Relaxed surfaces of Rb5V5Na2Ag8O20 (I-4)

Miller indices refer to the conventional cell with roughly a = 13.0 Å, c = 7.4 Å. A slab's termination, or an adsorbate's site, needn't be the most stable one. Unless it was free, the lattice is the bulk crystal's, which may come from another functional.

A (120) slab (32 Ag, 8 Na, 80 O, 20 Rb and 20 V atoms), relaxed in r2SCAN+rVV10 with the first 60 atoms held:
160
Lattice="7.3074 0 0 0 29.0758 0 0 0 26.6775" pbc="T T F"
Rb 3.66 26.165 11.841
Ag 1.876 0 11.913
V 0 2.908 11.885
Rb 3.654 2.908 11.885
Ag 1.876 5.815 11.857
Ag 5.496 5.838 11.873
V 0.001 8.72 11.876
Rb 3.66 8.726 11.929
Ag 1.778 11.602 11.885
Ag 5.465 11.619 11.862
Rb 3.647 14.494 11.888
V 7.306 14.547 11.882
Na 1.827 17.445 11.885
Na 5.481 17.445 11.885
V 7.306 20.344 11.888
Rb 3.647 20.397 11.882
Ag 1.778 23.289 11.885
Ag 5.465 23.272 11.908
V 0.001 26.171 11.894
Ag 5.496 29.053 11.896
O 1.002 1.924 12.887
O 6.306 3.91 12.868
O 1.009 7.725 12.863
O 6.31 9.711 12.879
O 0.997 13.544 12.874
O 6.322 15.565 12.858
O 0.993 19.331 12.857
O 6.298 21.331 12.883
O 0.985 25.196 12.912
O 6.315 27.141 12.907
O 4.651 0.994 13.804
O 2.656 4.827 13.799
O 4.663 6.813 13.815
O 2.652 10.628 13.809
O 4.655 12.614 13.791
O 2.661 16.473 13.771
O 4.639 18.418 13.765
O 2.645 22.283 13.795
O 4.646 24.282 13.82
O 2.669 28.048 13.82
Rb 0.007 5.812 14.749
Rb 7.301 0.044 14.79
Ag 1.812 2.919 14.815
Ag 5.431 2.936 14.793
V 3.655 5.818 14.802
Ag 1.842 8.7 14.804
Ag 5.53 8.723 14.821
Rb 0 11.63 14.793
V 3.654 11.63 14.793
Ag 5.53 14.538 14.764
Ag 1.842 14.561 14.781
Rb 0.007 17.448 14.837
V 3.655 17.443 14.783
Ag 1.812 20.342 14.77
Ag 5.431 20.325 14.792
Rb 7.301 23.217 14.796
V 3.652 23.27 14.79
Na 1.827 26.168 14.793
Na 5.481 26.168 14.793
V 3.652 29.067 14.795
O 4.706 0.943 7.992
O 4.654 6.732 8.013
O 2.644 10.75 8.001
O 2.602 16.509 7.992
O 4.69 18.44 8.008
O 2.618 22.267 8.013
O 4.688 24.213 7.991
O 2.621 28.093 7.998
O 2.548 4.838 8.068
O 4.756 12.638 8.084
Rb 7.298 17.459 8.787
Rb 7.283 5.651 8.882
Rb 0.02 11.814 8.88
V 3.645 17.469 8.936
V 3.651 23.253 8.937
Rb 7.306 23.251 8.867
Rb 0.014 29.064 8.88
V 3.666 29.055 8.932
Ag 5.087 2.814 8.988
Ag 2.247 2.928 8.989
V 3.666 5.778 8.97
V 3.634 11.688 8.972
Ag 5.043 14.548 9.001
Ag 2.198 14.645 9.007
Ag 5.114 20.299 9.029
Ag 2.232 20.393 9.009
Ag 5.096 26.09 8.977
Ag 2.215 26.221 8.983
Na 5.231 8.603 9.078
Na 2.121 8.87 9.081
O 2.633 0.998 9.928
O 4.733 4.747 9.934
O 2.565 12.703 9.947
O 4.69 22.253 9.94
O 2.608 24.28 9.911
O 4.704 28.036 9.915
O 2.745 6.875 9.962
O 4.548 10.574 9.954
O 4.663 16.47 9.954
O 2.624 18.456 9.957
O 0.971 9.704 10.842
O 6.331 1.893 10.891
O 0.99 3.903 10.891
O 6.325 7.738 10.855
O 6.306 13.55 10.896
O 0.963 15.567 10.896
O 6.339 19.327 10.899
O 0.986 21.354 10.892
O 6.326 25.17 10.887
O 0.995 27.171 10.901
O 2.652 0.988 15.782
O 4.624 4.834 15.835
O 2.671 6.8 15.822
O 4.643 10.634 15.787
O 2.678 12.645 15.786
O 4.648 16.442 15.777
O 2.673 18.443 15.791
O 4.639 22.26 15.785
O 2.685 24.286 15.779
O 4.617 28.046 15.782
O 6.219 1.834 16.731
O 0.895 3.964 16.724
O 6.399 7.663 16.715
O 1.079 9.791 16.743
O 6.287 13.54 16.75
O 1.036 21.361 16.738
O 6.278 25.157 16.72
O 1.009 27.144 16.724
O 1.05 15.578 16.762
O 6.262 19.334 16.767
Na 5.775 5.668 17.596
Na 1.578 5.935 17.6
Ag 1.46 23.314 17.648
V 7.288 2.85 17.706
V 0.012 8.76 17.708
Ag 5.901 11.61 17.689
Ag 1.434 11.724 17.689
V 0.013 14.558 17.745
Ag 5.869 17.393 17.695
Ag 1.442 17.524 17.701
V 7.305 20.361 17.741
Ag 5.886 23.22 17.668
V 7.298 26.145 17.741
Ag 5.852 28.969 17.671
Ag 1.389 29.065 17.676
Rb 3.674 2.724 17.798
Rb 3.629 8.887 17.795
Rb 3.667 14.55 17.798
Rb 3.652 20.363 17.811
Rb 3.645 26.155 17.89
O 1.102 1.9 18.594
O 6.201 9.699 18.609
O 6.298 3.788 18.676
O 1.001 7.806 18.665
O 1.052 13.595 18.685
O 6.275 15.521 18.68
O 1.034 19.4 18.686
O 6.271 21.346 18.664
O 1.036 25.174 18.669
O 6.256 27.104 18.686

A (120) slab (48 Ag, 12 Na, 120 O, 30 Rb and 30 V atoms), relaxed in r2SCAN+rVV10 with the first 80 atoms held:
240
Lattice="7.3074 0 0 0 29.0758 0 0 0 32.4927" pbc="T T F"
O 4.651 0.994 13.804
O 2.656 4.827 13.799
O 4.663 6.813 13.815
O 2.652 10.628 13.809
O 4.655 12.614 13.791
O 2.661 16.473 13.771
O 4.639 18.418 13.765
O 2.645 22.283 13.795
O 4.646 24.282 13.82
O 2.669 28.048 13.82
Rb 0.007 5.812 14.749
Rb 7.301 0.044 14.79
Ag 1.812 2.919 14.815
Ag 5.431 2.936 14.793
V 3.655 5.818 14.802
Ag 1.842 8.7 14.804
Ag 5.53 8.723 14.821
Rb 0 11.63 14.793
V 3.654 11.63 14.793
Ag 5.53 14.538 14.764
Ag 1.842 14.561 14.781
Rb 0.007 17.448 14.837
V 3.655 17.443 14.783
Ag 1.812 20.342 14.77
Ag 5.431 20.325 14.792
Rb 7.301 23.217 14.796
V 3.652 23.27 14.79
Na 1.827 26.168 14.793
Na 5.481 26.168 14.793
V 3.652 29.067 14.795
O 2.645 0.978 15.79
O 4.639 4.843 15.82
O 2.661 6.788 15.814
O 4.655 10.647 15.794
O 2.652 12.632 15.776
O 4.663 16.448 15.77
O 2.656 18.434 15.786
O 4.651 22.267 15.781
O 2.669 24.288 15.765
O 4.646 28.054 15.765
O 6.298 1.93 16.702
O 0.993 3.929 16.728
O 6.322 7.695 16.728
O 0.997 9.717 16.712
O 6.31 13.549 16.706
O 1.009 15.536 16.722
O 6.306 19.351 16.717
O 1.002 21.337 16.698
O 6.315 25.196 16.678
O 0.985 27.141 16.673
Rb 3.647 2.864 17.703
V 7.306 2.917 17.698
Na 1.827 5.815 17.7
Na 5.481 5.815 17.7
V 7.306 8.714 17.703
Rb 3.647 8.767 17.697
Ag 5.465 11.642 17.723
Ag 1.778 11.659 17.7
V 0.001 14.54 17.709
Rb 3.66 14.535 17.656
Ag 1.876 17.445 17.728
Ag 5.496 17.423 17.712
V 0 20.353 17.7
Rb 3.654 20.353 17.7
Ag 1.876 23.261 17.672
Ag 5.496 23.283 17.689
V 0.001 26.166 17.691
Rb 3.66 26.171 17.744
Ag 1.778 29.047 17.7
Ag 5.465 29.064 17.677
O 0.997 1.914 18.689
O 6.322 3.935 18.673
O 0.993 7.701 18.672
O 6.298 9.7 18.698
O 0.985 13.565 18.728
O 6.315 15.51 18.722
O 1.002 19.37 18.702
O 6.306 21.355 18.684
O 1.009 25.171 18.678
O 6.31 27.157 18.694
O 4.71 0.926 8.003
O 4.705 6.665 7.981
O 2.592 10.828 7.965
O 2.598 16.525 8.007
O 4.695 18.442 8.02
O 2.617 22.278 8.018
O 4.696 24.211 8.001
O 2.615 28.089 8.007
O 2.542 4.843 8.102
O 4.759 12.64 8.11
Rb 7.298 17.469 8.745
Rb 0.02 11.83 8.82
Rb 0.001 23.251 8.793
Rb 0.015 29.06 8.811
Rb 7.289 5.646 8.864
V 3.654 23.255 8.949
V 3.664 29.047 8.946
Ag 5.078 2.796 9.004
Ag 2.255 2.931 9.029
V 3.697 5.768 8.969
V 3.604 11.704 8.968
Ag 5.026 14.55 9.036
Ag 2.198 14.668 9.043
V 3.646 17.478 8.951
Ag 2.258 20.402 9.019
Ag 5.077 26.092 8.99
Ag 2.234 26.213 8.993
Na 5.19 8.544 9.105
Na 2.186 8.938 9.106
Ag 5.108 20.299 9.056
O 2.639 0.994 9.941
O 4.738 4.724 9.948
O 2.842 6.933 9.949
O 4.451 10.521 9.933
O 2.619 24.282 9.927
O 4.69 28.025 9.936
O 2.562 12.727 9.964
O 4.655 16.473 9.971
O 2.633 18.474 9.973
O 4.684 22.25 9.953
O 6.348 7.704 10.83
O 0.95 9.729 10.806
O 6.369 1.881 10.866
O 0.993 3.923 10.905
O 6.303 13.533 10.898
O 0.911 15.601 10.882
O 6.37 19.307 10.875
O 0.975 21.37 10.86
O 6.34 25.157 10.855
O 0.978 27.178 10.865
Ag 1.948 5.836 11.794
V 0.004 8.717 11.834
Ag 5.484 11.591 11.784
V 0.015 2.902 11.877
Ag 5.493 5.816 11.868
Ag 1.687 11.617 11.868
V 7.29 14.555 11.871
Na 5.513 17.443 11.863
Na 1.8 17.46 11.861
V 0.002 20.348 11.857
Ag 1.631 23.287 11.864
Ag 5.604 23.276 11.889
V 0 26.17 11.86
Rb 3.653 26.157 11.943
Ag 1.757 29.062 11.891
Ag 5.63 29.06 11.87
Rb 3.663 2.875 11.982
Rb 3.664 8.739 12.032
Rb 3.647 14.488 11.993
Rb 3.645 20.429 11.983
O 1.03 7.75 12.824
O 6.294 9.687 12.84
O 1.01 19.361 12.843
O 1.032 1.927 12.884
O 6.292 3.877 12.864
O 1.021 13.578 12.861
O 6.292 15.551 12.86
O 6.274 21.313 12.859
O 1.006 25.216 12.889
O 6.293 27.121 12.879
O 4.686 0.98 19.609
O 2.64 4.862 19.613
O 4.66 6.767 19.604
O 2.62 10.67 19.634
O 4.663 12.622 19.649
O 2.638 16.433 19.632
O 4.674 18.405 19.632
O 2.638 28.107 19.629
O 2.641 22.296 19.653
O 4.684 24.234 19.669
Rb 0.01 0.032 20.51
Rb 7.299 11.554 20.509
Rb 7.301 17.495 20.5
Rb 0.01 23.245 20.461
V 3.669 0.005 20.616
Ag 1.977 2.923 20.623
Ag 5.411 2.921 20.602
Rb -0.001 5.826 20.55
V 3.654 5.814 20.633
Ag 1.95 8.708 20.603
Ag 5.284 8.697 20.628
V 3.656 11.635 20.636
Na 1.859 14.54 20.63
Na 5.453 14.523 20.632
V 3.637 17.428 20.622
Ag 5.341 20.366 20.625
Ag 1.84 26.168 20.625
Ag 1.83 20.392 20.709
V 3.658 23.266 20.658
Ag 5.602 26.148 20.699
O 2.715 1.026 21.627
O 4.632 4.805 21.627
O 2.686 6.826 21.638
O 4.629 10.613 21.632
O 2.717 12.676 21.617
O 4.565 16.382 21.611
O 2.65 18.45 21.595
O 4.647 28.06 21.588
O 4.604 22.254 21.687
O 2.694 24.279 21.663
O 1.03 9.733 22.539
O 6.287 13.51 22.52
O 1.001 15.511 22.522
O 6.216 19.257 22.529
O 6.495 25.05 22.543
O 1.085 27.259 22.545
O 6.293 1.913 22.552
O 1.036 3.958 22.556
O 6.273 7.702 22.565
O 0.798 21.463 22.56
Ag 1.454 11.684 23.436
Na 5.84 23.045 23.386
Na 1.536 23.44 23.388
Ag 1.424 0.111 23.489
V 0.01 2.937 23.547
Ag 5.888 5.77 23.5
Ag 1.423 5.891 23.503
V 0 8.728 23.543
Ag 5.912 11.582 23.473
V 7.299 14.505 23.541
Ag 5.852 17.315 23.45
Ag 1.372 17.434 23.457
V 7.257 20.279 23.524
V 0.044 26.215 23.523
Ag 5.909 29.053 23.463
Rb 3.635 26.337 23.628
Rb 3.668 2.923 23.682
Rb 3.654 8.733 23.7
Rb 3.644 14.514 23.748
Rb 3.674 20.153 23.673
O 1.106 19.343 24.383
O 6.196 27.14 24.391
O 1.056 1.982 24.49
O 6.269 3.894 24.486
O 1.042 7.772 24.491
O 6.271 9.706 24.475
O 1.041 13.542 24.473
O 6.251 15.459 24.486
O 6.246 21.155 24.527
O 1.051 25.319 24.512
